Relaxed crystal structures

Y2Ge2O7 (Fd-3m), relaxed in PBE0:
{"group": "Fd-3m", "origin": 2, "cell": {"a": 9.894}, "sites": [["Y", "16d", 0.5, 0.5, 0.5], ["Ge", "16c", 0, 0, 0], ["O", "48f", 0.3264, 0.125, 0.125], ["O", "8b", 0.375, 0.375, 0.375]]}

Ho2Ge2O7 (C2/m), relaxed in r2SCAN:
{"group": "C2/m", "cell": {"a": 6.958, "b": 9.079, "c": 4.952, "beta": 102.16}, "sites": [["Ho", "4g", 0, 0.306, 0], ["Ge", "4i", 0.2297, 0, 0.41], ["O", "2c", 0, 0, 0.5], ["O", "4i", 0.399, 0, 0.7248], ["O", "8j", 0.2404, 0.1588, 0.2131]]}
